Relaxed structures from a DFT study of atomic Al adsorbed on Ru(10-11)

They can include metastable forms and reference structures, such as a clean host or a free molecule. Learned potentials proposed many of the starting structures, and made any amorphous part.

A slab (AlRu56), relaxed in rev-vdW-DF2 with the first 28 atoms held:
57
Lattice="9.7555 0 0 -4.8777 9.4871 0 0 0 22.5" pbc="T T F"
Ru 3.493 0 6
Ru 8.371 1.355 6
Ru 3.493 2.711 6
Ru -1.385 4.066 6
Ru 3.493 5.421 6
Ru -1.385 6.777 6
Ru 3.493 8.132 6
Ru 0.866 0 6.343
Ru 5.743 1.355 6.343
Ru 0.866 2.711 6.343
Ru 5.744 4.066 6.343
Ru 0.866 5.421 6.343
Ru 5.744 6.777 6.343
Ru 0.866 8.132 6.343
Ru 7.241 0 8.058
Ru 2.363 1.355 8.058
Ru 7.241 2.711 8.058
Ru 2.363 4.066 8.058
Ru -2.515 5.421 8.058
Ru 2.363 6.777 8.058
Ru -2.515 8.132 8.058
Ru 4.614 0 8.401
Ru -0.264 1.355 8.401
Ru 4.614 2.711 8.401
Ru -0.264 4.066 8.401
Ru 4.614 5.421 8.401
Ru -0.264 6.777 8.401
Ru 4.614 8.132 8.401
Ru 6.095 1.355 10.13
Ru 1.229 2.725 10.138
Ru 6.109 6.777 10.136
Ru 1.218 8.147 10.13
Ru 1.23 0.005 10.162
Ru 6.094 4.071 10.155
Ru 1.216 5.431 10.153
Ru 8.352 0.006 10.507
Ru 3.474 1.358 10.485
Ru 8.348 2.702 10.495
Ru 3.472 4.081 10.482
Ru -1.404 5.418 10.484
Ru 3.471 6.795 10.491
Ru -1.402 8.139 10.485
Ru 5.011 0.007 12.148
Ru 4.996 2.715 12.141
Ru 0.13 4.083 12.14
Ru 5.008 5.416 12.141
Ru 0.119 6.785 12.141
Ru 0.168 1.384 12.168
Ru 5.043 8.11 12.166
Ru 2.376 0.006 12.438
Ru 2.352 2.737 12.426
Ru 7.215 4.074 12.428
Ru 2.338 5.425 12.427
Ru -2.525 6.765 12.428
Ru 7.185 1.41 12.472
Ru 2.31 8.091 12.474
Al 8.736 0.003 13.886

A slab (AlRu56), relaxed in rev-vdW-DF2 with the first 28 atoms held:
57
Lattice="9.7555 0 0 -4.8777 9.4871 0 0 0 22.5" pbc="T T F"
Ru 3.493 0 6
Ru 8.371 1.355 6
Ru 3.493 2.711 6
Ru -1.385 4.066 6
Ru 3.493 5.421 6
Ru -1.385 6.777 6
Ru 3.493 8.132 6
Ru 0.866 0 6.343
Ru 5.743 1.355 6.343
Ru 0.866 2.711 6.343
Ru 5.744 4.066 6.343
Ru 0.866 5.421 6.343
Ru 5.744 6.777 6.343
Ru 0.866 8.132 6.343
Ru 7.241 0 8.058
Ru 2.363 1.355 8.058
Ru 7.241 2.711 8.058
Ru 2.363 4.066 8.058
Ru -2.515 5.421 8.058
Ru 2.363 6.777 8.058
Ru -2.515 8.132 8.058
Ru 4.614 0 8.401
Ru -0.264 1.355 8.401
Ru 4.614 2.711 8.401
Ru -0.264 4.066 8.401
Ru 4.614 5.421 8.401
Ru -0.264 6.777 8.401
Ru 4.614 8.132 8.401
Ru 1.222 0.006 10.156
Ru 6.099 1.365 10.157
Ru 1.223 2.722 10.156
Ru 6.103 4.066 10.158
Ru 1.228 5.428 10.15
Ru 6.099 6.792 10.157
Ru 1.223 8.136 10.157
Ru 8.352 0.006 10.493
Ru 3.474 1.36 10.493
Ru 8.356 2.716 10.476
Ru 3.48 4.053 10.476
Ru -1.412 5.426 10.494
Ru 3.475 6.797 10.473
Ru -1.402 8.134 10.479
Ru 0.13 1.369 12.149
Ru 0.136 4.069 12.145
Ru 4.944 5.431 12.132
Ru 0.137 6.781 12.147
Ru 0.131 9.485 12.146
Ru 5.013 2.709 12.16
Ru 5.009 8.147 12.157
Ru 2.342 0.024 12.427
Ru 7.22 1.341 12.428
Ru 2.352 2.722 12.432
Ru 2.328 5.426 12.428
Ru 2.352 8.131 12.434
Ru 7.262 4.025 12.474
Ru -2.501 6.831 12.474
Al 6.14 5.413 14.254
